Relaxed point defects in TaW30N48 (P-31m)

Each is one defect in a periodic cell, named by the atoms that it adds and removes. Nearby atoms may have rearranged, and its site needn't be the most stable one. Unless it was free, the lattice is the bulk crystal's, which may come from another functional.

One interstitial H atom (HN48TaW30), relaxed in r2SCAN with the lattice free:
80
Lattice="-4.9984 -8.6582 -0.0011 -9.9968 0 -0.0022 -0.0022 0 -10.0556" pbc="T T T"
W -12.481 -4.332 -10.04
W -7.483 -4.327 -10.039
W -4.986 0 -10.045
H -1.568 0 -9.775
N -9.171 -7.264 -8.804
N -11.66 -5.716 -8.805
N -6.672 -5.716 -8.82
N -9.085 -4.345 -8.8
N -4.087 -4.314 -8.799
N -11.67 -2.943 -8.821
N -6.662 -2.943 -8.803
N -4.173 -1.395 -8.803
N -6.584 0 -8.83
N -1.619 0 -8.759
N -14.157 -7.212 -8.719
N -9.158 -1.447 -8.718
W -5.814 -7.163 -7.586
W -10.812 -1.496 -7.587
W -8.277 0 -7.606
W -10.832 -7.173 -7.541
W -13.342 -5.834 -7.542
W -8.339 -5.826 -7.534
W -10.749 -4.334 -7.534
W -5.751 -4.325 -7.533
W -8.343 -2.825 -7.541
W -3.341 -2.833 -7.533
W -5.834 -1.486 -7.54
W -3.277 0 -7.522
N -1.587 0 -6.357
N -14.161 -7.256 -6.294
N -9.181 -7.261 -6.258
N -11.666 -5.726 -6.264
N -6.672 -5.719 -6.278
N -9.085 -4.336 -6.267
N -4.086 -4.323 -6.265
N -11.67 -2.94 -6.279
N -6.667 -2.933 -6.263
N -9.162 -1.403 -6.293
N -4.183 -1.398 -6.257
N -6.592 0 -6.288
W -12.473 -4.337 -5.029
W -7.475 -4.322 -5.028
Ta -9.961 0 -5.016
W -4.989 0 -5.016
N -10.787 -7.262 -3.775
N -5.791 -7.256 -3.758
N -13.285 -5.722 -3.755
N -8.292 -5.715 -3.777
N -10.871 -4.337 -3.777
N -5.873 -4.322 -3.776
N -8.286 -2.937 -3.754
N -3.294 -2.944 -3.776
N -10.79 -1.403 -3.759
N -5.789 -1.397 -3.774
N -3.378 0 -3.772
N -8.363 0 -3.748
W -9.121 -7.161 -2.514
W -11.618 -5.824 -2.507
W -6.617 -5.835 -2.506
W -9.21 -4.331 -2.507
W -4.211 -4.328 -2.506
W -11.615 -2.824 -2.507
W -6.619 -2.835 -2.506
W -4.123 -1.498 -2.512
W -6.719 0 -2.496
W -1.695 0 -2.478
W -14.131 -7.183 -2.444
W -9.132 -1.476 -2.443
N -5.829 -7.229 -1.334
N -0.831 -1.43 -1.332
N -8.328 0 -1.332
N -10.772 -7.263 -1.242
N -13.281 -5.713 -1.224
N -8.295 -5.712 -1.247
N -10.878 -4.34 -1.247
N -5.879 -4.319 -1.246
N -8.282 -2.946 -1.223
N -3.297 -2.947 -1.246
N -5.774 -1.396 -1.241
N -3.382 0 -1.237
